Relaxed surfaces of Pd3SiTe5 (P31m)

Miller indices refer to the conventional cell with roughly a = 6.9 Å, c = 5.2 Å. A slab's termination, or an adsorbate's site, needn't be the most stable one. Unless it was free, the lattice is the bulk crystal's, which may come from another functional.

A (0001) slab with NH3 added as an adsorbate (H3NPd6Si2Te10), relaxed in r2SCAN with the first 9 atoms held:
22
Lattice="6.9913 0 0 -3.4956 6.0546 0 0 0 22.272" pbc="T T F"
Te 4.754 0 5.907
Te 1.119 1.938 5.907
Te -2.377 4.117 5.907
Pd 2.317 0 7.302
Pd -1.158 2.006 7.302
Pd 2.337 4.048 7.302
Si 0 0 8.074
Te 3.496 2.018 8.653
Te 0 4.036 8.653
Te 4.703 0 11.128
Te 1.14 1.98 11.128
Te 4.636 4.074 11.128
Pd 2.299 0 12.531
Pd 5.838 1.993 12.534
Pd 2.342 4.062 12.534
Si 6.99 0 13.17
Te 3.492 2.018 13.975
Te -0.003 4.037 13.975
N 6.988 0 15.133
H 6.026 0 15.471
H 0.475 0.831 15.479
H 3.97 5.223 15.479
